Relaxed structures from a DFT study of Cu on Ga's site at the As core of the 30° Shockley partial in GaAs (F-43m)

They can include metastable forms and reference structures, such as a clean host or a free molecule. Learned potentials proposed many of the starting structures, and made any amorphous part.

The defect in the dipole's cell (As288CuGa287, charge -3, net moment 1 μB), relaxed in r2SCAN:
576
Lattice="21.4436 -19.6645 0.9696 20.3312 19.6645 -0.8532 0 0 16.0337" pbc="T T T"
As 12.49 9.402 -0.362
Ga 28.727 10.24 -0.283
As 17.191 6.13 -0.187
As 24.151 6.126 -0.152
Ga 19.509 6.941 -0.153
Ga 26.457 6.946 -0.204
As 19.487 9.393 -0.163
As 26.429 9.393 -0.206
Ga 14.822 10.211 -0.234
Ga 21.803 10.211 -0.155
As 14.852 12.674 -0.206
Ga 17.248 3.676 -0.124
Ga 24.215 3.675 -0.099
As 21.807 12.661 -0.119
Ga 17.185 13.487 -0.13
Ga 24.119 13.488 -0.143
As 24.144 15.929 -0.07
Ga 15.208 0.405 0.031
As 17.248 15.942 -0.044
Ga 19.583 16.776 -0.013
As 12.974 -0.461 0.094
Ga 26.858 -2.856 0.235
Ga 12.976 -2.917 0.267
As 31.641 -3.582 0.394
Ga 10.733 -6.291 0.463
Ga 31.621 -6.065 0.494
As 10.752 -3.893 0.472
As 8.395 -6.998 0.604
Ga 6.1 -2.848 0.718
Ga 33.999 -2.805 0.862
As 6.195 -0.429 0.971
Ga 3.965 0.396 0.966
As 41.207 -0.426 1.111
Ga 38.929 0.41 1.167
As 4.255 2.857 1.226
As 34.161 -0.363 1.281
Ga 6.645 3.629 1.377
As 6.645 6.119 1.386
Ga 34.492 3.748 1.508
As 34.531 6.189 1.539
Ga 8.979 6.925 1.562
Ga 11.325 10.255 1.616
As 11.413 2.787 1.693
As 32.19 2.998 1.676
As 13.684 6.125 1.718
Ga 29.91 7.004 1.673
As 29.894 9.439 1.696
As 9.504 -0.55 1.767
Ga 13.711 3.658 1.79
As 27.622 6.139 1.791
Ga 16.006 6.941 1.802
As 15.998 9.401 1.783
As 22.965 9.395 1.844
Ga 18.322 10.214 1.838
Ga 25.275 10.22 1.807
As 25.275 12.665 1.839
As 18.431 2.857 1.905
As 25.38 2.859 1.909
Ga 20.739 3.673 1.916
Ga 27.677 3.684 1.85
As 20.679 6.126 1.86
Ga 22.991 6.944 1.853
As 18.34 12.67 1.876
Ga 20.662 13.492 1.896
As 23.218 -0.418 2.047
As 30.04 -0.405 1.954
Ga 11.723 0.334 2.017
Ga 25.516 0.406 2.008
As 20.714 15.944 1.98
Ga 23.037 16.786 1.964
As 16.294 -0.417 2.088
Ga 18.579 0.406 2.055
As 18.733 -16.79 2.213
Ga 21.053 -15.966 2.186
As 21.043 -3.686 2.188
Ga 16.404 -2.87 2.205
Ga 23.353 -2.87 2.191
As 21.114 -13.507 2.258
Ga 16.505 -12.67 2.314
Ga 23.442 -12.695 2.275
As 16.507 -10.221 2.335
As 23.455 -10.233 2.295
Ga 18.816 -9.407 2.292
Ga 25.78 -9.416 2.34
As 18.792 -6.955 2.273
As 25.767 -6.956 2.308
Ga 14.158 -6.155 2.341
Ga 21.103 -6.14 2.257
As 14.117 -3.707 2.287
As 28.05 -3.676 2.284
Ga 30.371 -2.818 2.32
Ga 28.093 -6.134 2.378
Ga 9.556 -2.923 2.381
Ga 32.169 0.657 2.377
As 30.449 -10.256 2.482
Ga 11.882 -9.439 2.461
As 11.869 -7.007 2.482
As 32.792 -6.93 2.534
Ga 7.244 -6.146 2.621
As 7.25 -3.719 2.678
Ga 35.134 -6.148 2.757
As 35.189 -3.69 2.844
Cu 7.537 0.405 2.76
Ga 37.548 -2.89 2.941
As 2.838 -0.421 2.979
Ga 0.566 0.41 3.038
As 37.785 -0.436 3.154
Ga 35.506 0.366 3.249
As 7.818 2.716 3.331
As 35.619 2.855 3.463
Ga 10.104 3.592 3.597
As 10.173 6.086 3.587
Ga 33.382 6.997 3.563
As 12.498 9.416 3.647
Ga 31.084 3.853 3.691
As 31.052 6.266 3.681
Ga 12.486 6.938 3.695
Ga 28.739 10.244 3.719
As 14.922 2.854 3.836
As 28.84 2.866 3.842
As 17.187 6.126 3.822
Ga 26.464 6.958 3.801
As 19.489 9.395 3.844
As 26.435 9.406 3.799
Ga 14.826 10.226 3.775
As 14.849 12.689 3.806
As 21.913 2.856 3.932
Ga 17.238 3.669 3.887
Ga 24.214 3.676 3.908
As 24.159 6.129 3.855
Ga 19.505 6.94 3.856
Ga 21.807 10.217 3.852
As 21.821 12.669 3.887
Ga 17.182 13.493 3.883
Ga 24.137 13.505 3.859
As 24.193 15.951 3.933
Ga 22.052 0.404 4.041
Ga 28.911 0.385 3.979
As 17.238 15.947 3.977
Ga 19.572 16.777 3.999
As 12.776 -0.439 4.115
As 19.761 -0.416 4.061
As 26.626 -0.419 4.056
Ga 15.068 0.404 4.055
As 22.197 -16.789 4.18
Ga 17.584 -15.967 4.235
Ga 24.546 -15.982 4.199
As 17.573 -3.688 4.212
As 24.53 -3.69 4.219
Ga 19.872 -2.868 4.181
As 17.646 -13.507 4.301
As 24.599 -13.513 4.277
Ga 19.96 -12.689 4.269
Ga 26.937 -12.696 4.343
As 19.971 -10.23 4.294
Ga 15.351 -9.406 4.35
Ga 22.29 -9.416 4.294
As 15.326 -6.96 4.336
As 22.268 -6.958 4.272
Ga 17.628 -6.139 4.276
Ga 24.587 -6.145 4.297
Ga 12.929 -2.884 4.278
Ga 26.846 -2.864 4.253
As 13.051 -10.235 4.44
As 26.954 -10.226 4.357
As 29.298 -6.931 4.409
As 31.658 -3.58 4.399
Ga 29.287 -9.409 4.461
Ga 10.68 -6.131 4.468
Ga 31.628 -6.065 4.5
As 10.636 -3.677 4.454
As 8.388 -6.981 4.603
Ga 6.168 -2.808 4.74
As 6.429 -0.375 4.738
Ga 34.039 -2.844 4.855
Ga 32.253 0.653 4.86
Ga 4.139 0.382 4.952
As 41.16 -0.423 5.136
Ga 38.876 0.411 5.207
As 4.277 2.861 5.217
Ga 6.65 3.67 5.248
As 34.374 -0.43 5.278
As 6.652 6.14 5.386
Ga 34.513 3.754 5.486
As 34.539 6.193 5.544
As 32.228 2.978 5.639
Ga 8.991 6.925 5.554
Ga 11.327 10.257 5.623
As 11.384 2.805 5.676
As 13.678 6.118 5.727
Ga 29.904 7.017 5.711
As 29.891 9.451 5.715
Ga 13.702 3.647 5.805
Ga 27.669 3.69 5.828
As 27.618 6.145 5.799
Ga 16.002 6.937 5.81
As 15.998 9.398 5.789
Ga 18.323 10.212 5.845
Ga 25.273 10.214 5.816
As 30.24 -0.348 5.947
As 18.43 2.857 5.911
As 25.373 2.859 5.918
Ga 20.738 3.671 5.924
As 20.679 6.125 5.867
Ga 22.99 6.942 5.858
As 22.963 9.392 5.851
As 18.346 12.667 5.881
As 25.267 12.658 5.85
Ga 20.669 13.493 5.899
Ga 18.574 0.405 6.039
Ga 25.479 0.406 6.045
As 20.726 15.945 5.98
Ga 23.05 16.788 5.952
As 16.287 -0.417 6.056
As 23.19 -0.421 6.072
Ga 11.566 0.374 6.105
As 18.723 -16.789 6.225
Ga 21.048 -15.966 6.192
As 21.038 -3.687 6.202
Ga 16.393 -2.868 6.201
Ga 23.347 -2.871 6.203
As 21.113 -13.506 6.266
Ga 16.51 -12.666 6.319
Ga 23.44 -12.69 6.276
As 16.508 -10.217 6.346
As 23.457 -10.228 6.302
Ga 18.817 -9.405 6.302
Ga 25.784 -9.411 6.348
As 18.789 -6.953 6.285
As 25.777 -6.948 6.316
Ga 14.153 -6.147 6.34
Ga 21.099 -6.14 6.269
As 14.105 -3.7 6.277
As 28.074 -3.657 6.288
Ga 30.399 -2.782 6.319
Ga 11.877 -9.423 6.443
As 11.858 -6.987 6.437
Ga 28.105 -6.12 6.385
As 30.453 -10.256 6.492
As 32.79 -6.928 6.546
Ga 7.239 -6.175 6.634
Ga 9.531 -2.947 6.553
As 7.236 -3.748 6.706
Ga 35.129 -6.145 6.777
As 35.175 -3.686 6.88
As 2.876 -0.414 6.926
Ga 7.347 0.376 6.886
Ga 37.529 -2.878 6.96
As 9.555 -0.587 7.05
Ga 0.597 0.413 7.006
As 37.705 -0.418 7.205
Ga 35.413 0.444 7.336
As 7.757 2.819 7.303
As 35.603 2.902 7.482
Ga 10.136 3.563 7.616
As 10.154 6.063 7.599
Ga 33.375 6.999 7.566
Ga 31.086 3.734 7.675
As 31.072 6.184 7.677
Ga 12.478 6.923 7.702
As 12.492 9.404 7.654
Ga 28.727 10.244 7.731
As 14.932 2.845 7.843
As 28.813 2.889 7.839
As 17.19 6.129 7.83
Ga 26.457 6.947 7.812
As 26.43 9.395 7.809
Ga 14.824 10.213 7.782
As 14.854 12.676 7.811
Ga 28.997 0.444 7.911
As 21.909 2.853 7.942
Ga 17.239 3.673 7.894
Ga 24.213 3.675 7.917
As 24.151 6.126 7.865
Ga 19.508 6.941 7.864
As 19.489 9.396 7.853
Ga 21.807 10.215 7.861
As 21.814 12.668 7.897
Ga 17.187 13.488 7.886
Ga 24.129 13.496 7.869
As 24.162 15.945 7.944
As 26.698 -0.407 8.031
As 17.252 15.943 7.973
Ga 19.588 16.777 8
As 12.882 -0.434 8.098
As 19.721 -0.416 8.075
Ga 15.142 0.393 8.059
Ga 22.019 0.4 8.058
As 22.206 -16.787 8.18
Ga 17.586 -15.961 8.249
Ga 24.551 -15.972 8.181
As 17.555 -3.684 8.219
As 24.54 -3.684 8.224
Ga 19.857 -2.868 8.19
As 17.646 -13.503 8.311
As 24.599 -13.508 8.279
Ga 19.961 -12.688 8.277
Ga 26.936 -12.698 8.346
As 19.975 -10.229 8.301
Ga 22.293 -9.414 8.302
As 15.311 -6.956 8.344
As 22.274 -6.957 8.278
Ga 17.616 -6.137 8.285
Ga 24.594 -6.14 8.303
Ga 12.944 -2.886 8.286
Ga 26.858 -2.856 8.252
As 13.032 -10.219 8.442
As 26.954 -10.228 8.367
Ga 15.34 -9.406 8.357
As 29.294 -6.934 8.419
As 31.641 -3.582 8.411
Ga 29.287 -9.412 8.468
Ga 10.726 -6.244 8.485
Ga 31.622 -6.066 8.511
As 10.711 -3.841 8.485
As 8.396 -6.993 8.614
Ga 6.136 -2.866 8.744
Ga 33.999 -2.806 8.878
As 6.216 -0.406 8.925
Ga 3.959 0.41 8.987
As 41.217 -0.424 9.122
Ga 38.934 0.41 9.182
As 4.232 2.869 9.232
As 34.158 -0.363 9.296
Ga 6.603 3.659 9.297
As 6.641 6.13 9.397
Ga 34.492 3.748 9.523
As 34.531 6.189 9.551
Ga 8.986 6.915 9.568
Ga 11.325 10.249 9.632
As 11.408 2.79 9.698
As 32.19 2.998 9.692
As 13.68 6.12 9.734
Ga 29.91 7.004 9.688
As 29.894 9.439 9.709
Ga 13.716 3.654 9.807
As 27.623 6.139 9.807
Ga 16.004 6.938 9.819
As 15.997 9.398 9.8
Ga 25.272 10.211 9.823
As 18.425 2.855 9.921
As 25.38 2.859 9.925
Ga 20.734 3.67 9.933
Ga 27.677 3.684 9.866
As 20.676 6.123 9.877
Ga 22.988 6.94 9.869
As 22.962 9.391 9.861
Ga 18.322 10.213 9.855
As 18.341 12.669 9.893
As 25.267 12.656 9.857
Ga 20.664 13.491 9.912
As 9.502 -0.61 9.956
As 30.04 -0.405 9.97
Ga 25.516 0.406 10.023
As 20.716 15.944 9.997
Ga 23.04 16.779 9.977
As 16.262 -0.417 10.109
As 23.218 -0.419 10.059
Ga 11.687 0.358 10.088
Ga 18.556 0.403 10.073
As 18.735 -16.79 10.229
Ga 21.056 -15.966 10.197
As 21.042 -3.687 10.202
Ga 16.391 -2.868 10.223
Ga 23.352 -2.87 10.206
As 21.115 -13.507 10.273
Ga 16.505 -12.67 10.328
Ga 23.441 -12.694 10.285
As 16.506 -10.221 10.348
As 23.455 -10.232 10.311
Ga 18.816 -9.407 10.306
As 18.791 -6.955 10.285
As 25.768 -6.956 10.326
Ga 21.102 -6.141 10.272
As 14.1 -3.696 10.299
As 28.05 -3.677 10.301
Ga 30.371 -2.819 10.337
Ga 25.78 -9.416 10.357
Ga 14.15 -6.145 10.358
Ga 28.093 -6.135 10.396
Ga 32.167 0.658 10.392
As 30.449 -10.264 10.5
Ga 11.879 -9.429 10.476
As 11.86 -6.993 10.499
Ga 9.547 -2.96 10.475
As 32.791 -6.935 10.551
Ga 7.241 -6.187 10.638
As 7.25 -3.756 10.703
Ga 35.132 -6.151 10.773
As 35.188 -3.692 10.86
Ga 7.513 0.388 10.919
Ga 37.546 -2.891 10.955
As 2.837 -0.423 10.994
Ga 0.558 0.412 11.054
As 37.782 -0.437 11.165
Ga 35.504 0.366 11.262
As 7.779 2.83 11.323
As 35.619 2.856 11.478
Ga 10.154 3.568 11.629
As 10.159 6.064 11.612
Ga 33.383 6.993 11.575
Ga 31.084 3.852 11.707
As 31.052 6.265 11.697
Ga 12.482 6.921 11.713
As 12.491 9.402 11.665
Ga 28.741 10.23 11.737
As 17.184 6.122 11.84
Ga 26.464 6.954 11.818
As 26.434 9.401 11.817
Ga 14.82 10.216 11.792
As 14.844 12.681 11.822
As 14.919 2.844 11.855
As 21.914 2.854 11.947
As 28.84 2.865 11.858
Ga 17.237 3.664 11.906
Ga 24.214 3.674 11.924
As 24.158 6.127 11.871
Ga 19.503 6.937 11.874
As 19.487 9.392 11.861
Ga 21.805 10.213 11.87
As 21.817 12.666 11.905
Ga 17.178 13.488 11.899
Ga 24.134 13.492 11.88
Ga 28.911 0.385 11.994
As 17.233 15.943 11.992
As 24.176 15.943 11.957
Ga 19.565 16.775 12.014
As 19.764 -0.419 12.067
As 26.626 -0.419 12.071
Ga 15.053 0.394 12.097
Ga 22.055 0.403 12.052
As 22.192 -16.788 12.198
Ga 24.534 -15.97 12.214
As 17.574 -3.692 12.222
As 24.529 -3.69 12.235
Ga 19.872 -2.87 12.195
As 12.746 -0.44 12.188
Ga 17.585 -15.967 12.251
As 17.645 -13.507 12.316
As 24.593 -13.508 12.295
Ga 19.96 -12.689 12.285
As 19.971 -10.231 12.309
Ga 22.289 -9.417 12.31
As 15.328 -6.963 12.345
As 22.268 -6.959 12.287
Ga 17.63 -6.142 12.29
Ga 24.587 -6.144 12.313
Ga 12.932 -2.886 12.307
Ga 26.846 -2.864 12.268
Ga 26.93 -12.701 12.363
As 13.052 -10.24 12.448
As 26.953 -10.231 12.375
Ga 15.352 -9.409 12.363
As 29.297 -6.936 12.426
As 31.657 -3.582 12.416
Ga 29.287 -9.415 12.479
Ga 10.686 -6.153 12.509
Ga 31.627 -6.067 12.517
As 10.645 -3.698 12.525
As 8.391 -6.997 12.624
Ga 6.169 -2.903 12.754
Ga 34.038 -2.844 12.871
As 6.348 -0.445 12.907
Ga 32.253 0.653 12.876
Ga 4.054 0.399 12.994
As 41.146 -0.425 13.147
Ga 38.865 0.412 13.219
As 4.25 2.864 13.243
As 34.373 -0.43 13.293
Ga 6.611 3.661 13.333
As 6.645 6.132 13.407
Ga 34.513 3.753 13.501
As 34.539 6.192 13.559
Ga 8.987 6.915 13.583
Ga 11.323 10.251 13.642
As 11.375 2.774 13.728
As 32.228 2.977 13.655
As 13.67 6.105 13.749
Ga 29.904 7.011 13.729
As 29.892 9.443 13.734
Ga 13.704 3.633 13.825
Ga 27.668 3.688 13.845
As 27.617 6.142 13.816
Ga 15.997 6.929 13.828
As 15.993 9.391 13.806
Ga 25.272 10.207 13.833
As 18.435 2.855 13.927
As 25.373 2.858 13.935
Ga 20.742 3.671 13.94
As 20.68 6.124 13.883
Ga 22.991 6.939 13.874
As 22.961 9.389 13.869
Ga 18.319 10.206 13.862
As 18.34 12.662 13.897
As 25.263 12.65 13.872
Ga 20.662 13.487 13.918
As 30.239 -0.348 13.964
Ga 18.598 0.405 14.05
As 20.712 15.939 13.996
Ga 23.033 16.779 13.981
As 16.318 -0.425 14.065
As 23.192 -0.421 14.085
Ga 25.48 0.405 14.061
As 18.721 -16.789 14.242
Ga 21.046 -15.965 14.215
As 21.039 -3.688 14.215
Ga 16.409 -2.877 14.219
Ga 23.348 -2.872 14.218
Ga 11.598 0.353 14.248
As 21.11 -13.505 14.283
Ga 16.51 -12.667 14.335
Ga 23.437 -12.69 14.301
As 23.456 -10.228 14.319
Ga 18.817 -9.407 14.318
As 18.791 -6.955 14.299
As 25.776 -6.949 14.332
Ga 21.101 -6.142 14.284
As 14.123 -3.716 14.289
As 28.073 -3.657 14.304
Ga 30.399 -2.782 14.335
As 16.508 -10.219 14.36
Ga 25.783 -9.412 14.367
Ga 14.165 -6.162 14.355
Ga 28.104 -6.121 14.401
As 30.449 -10.264 14.51
Ga 11.884 -9.448 14.459
As 11.875 -7.018 14.456
As 32.787 -6.933 14.562
Ga 9.53 -3.002 14.63
Ga 7.239 -6.202 14.653
As 7.229 -3.776 14.742
Ga 35.127 -6.148 14.793
As 35.173 -3.688 14.896
Ga 37.526 -2.879 14.977
As 2.835 -0.424 14.959
Ga 0.567 0.414 15.022
Ga 7.309 0.383 15.032
As 37.701 -0.418 15.221
As 9.515 -0.623 15.255
Ga 35.411 0.444 15.352
As 7.751 2.819 15.355
As 35.601 2.902 15.499
As 10.149 6.065 15.627
Ga 33.378 6.99 15.585
Ga 10.139 3.566 15.665
Ga 31.085 3.732 15.693
As 31.072 6.182 15.696
Ga 12.475 6.921 15.724
Ga 28.996 0.444 15.929
As 14.941 2.848 15.863
As 28.812 2.888 15.856
As 26.696 -0.407 16.048
As 21.912 2.853 15.959
As 19.735 -0.417 16.089
Ga 22.029 0.401 16.074
As 22.201 -16.788 16.202
Ga 24.549 -15.976 16.237
As 17.566 -3.689 16.237
As 24.539 -3.683 16.241
Ga 19.866 -2.869 16.206
Ga 17.584 -15.961 16.267
As 17.644 -13.502 16.328
As 24.597 -13.511 16.3
Ga 19.96 -12.687 16.297
As 19.974 -10.229 16.319
Ga 22.292 -9.414 16.321
As 22.274 -6.956 16.296
Ga 17.622 -6.142 16.302
Ga 24.593 -6.14 16.32
Ga 26.935 -12.704 16.381
As 26.953 -10.232 16.383
Ga 15.343 -9.413 16.374
As 15.319 -6.964 16.361
As 29.293 -6.933 16.434
As 13.036 -10.231 16.462
Ga 29.284 -9.411 16.486
